Relaxed structures from a DFT study of the etch step (*Ge)(*GeH)(*Si)Si(OH) + HF(g) + HF(g) → (*GeH)(*Si)SiF(OH) + *GeH + HF(g) (HF breaking the Si-Ge back bond, with a second HF as the proton's relay) on Si0.5Ge0.5(100), with OH on each dimer's Si and H on its Ge, on alternate sides of the row

They can include metastable forms, forms that only their symmetry keeps from distorting, and reference structures, such as a clean host or a free molecule. Many lattices were held, and may come from another functional. Learned potentials proposed many of the starting structures, and made any amorphous part.

A slab (1 F, 28 Ge, 25 H, 4 O and 28 Si atoms), relaxed in r2SCAN+rVV10 with the first 32 atoms held:
86
Lattice="11.0667 0 0 0 11.0667 0 0 0 25" pbc="T T F"
H 3.598 0.842 6.015
H 9.121 0.841 6.005
H 4.704 1.916 6.021
H 10.257 1.954 6.036
H 0.807 3.582 6.037
H 6.372 3.599 6.016
H 1.93 4.685 6.029
H 7.483 4.721 6.046
H 9.133 6.326 6.044
H 3.584 6.371 6
H 4.724 7.489 6.036
H 10.237 7.505 6.044
H 0.831 9.102 6.049
H 6.342 9.119 6.042
H 1.928 10.234 6.016
H 7.467 10.225 6.018
Ge 2.767 0 6.959
Ge 8.3 0 6.959
Si 0 2.767 6.959
Ge 5.533 2.767 6.959
Ge 2.767 5.533 6.959
Si 8.3 5.533 6.959
Si 0 8.3 6.959
Si 5.533 8.3 6.959
Si 1.383 1.383 8.343
Ge 6.917 1.383 8.343
Si 4.15 4.15 8.343
Ge 9.683 4.15 8.343
Si 1.383 6.917 8.343
Si 6.917 6.917 8.343
Ge 4.15 9.683 8.343
Ge 9.683 9.683 8.343
Si 2.725 2.803 9.666
Si 0.018 5.529 9.696
Ge 5.545 5.532 9.729
Ge 2.77 8.276 9.745
Si 8.253 8.294 9.7
Si 5.556 11.026 9.725
Ge 0.001 0.049 9.764
Ge 8.332 2.753 9.795
Ge 4.126 1.376 10.98
Ge 9.636 6.894 11.033
Si 1.323 4.123 11.076
Si 6.953 4.186 11.093
Si 1.416 9.708 11.05
Si 9.714 1.407 11.229
Ge 4.181 6.914 11.236
Ge 6.901 9.631 11.207
Ge 5.541 2.78 12.354
Ge 11.059 8.35 12.353
Si 2.79 11.048 12.368
Ge 2.65 5.5 12.517
Si 8.27 5.537 12.468
Ge 8.328 0.012 12.629
Si 0.047 2.771 12.568
Si 5.554 8.252 12.734
Si 1.474 1.303 13.805
Ge 4.071 4.032 13.794
Ge 6.817 1.451 13.939
Ge 9.687 4.222 13.911
Ge 1.302 7.001 13.896
Si 9.816 9.681 13.886
Si 4.096 9.765 13.864
Si 7.044 6.837 14.033
H 4.994 5.036 14.497
Si 4.998 0.451 15.135
Ge 3.257 2.19 15.146
Ge 8.922 7.874 15.124
Ge 2.257 8.894 15.124
Si 0.512 10.643 15.073
Si 10.599 6.061 15.172
Ge 7.922 3.177 15.258
Si 6.812 5.251 15.859
O 0.01 0.014 16.594
H 2.809 2.577 16.576
H 8.496 2.595 16.571
H 8.528 8.316 16.56
H 2.638 8.522 16.578
F 5.42 5.199 16.666
O 11.06 5.566 16.682
O 5.366 10.973 16.658
O 7.912 5.654 17.018
H 0.574 0.625 17.077
H 0.675 6.089 17.113
H 5.865 0.503 17.225
H 7.886 6.529 17.418
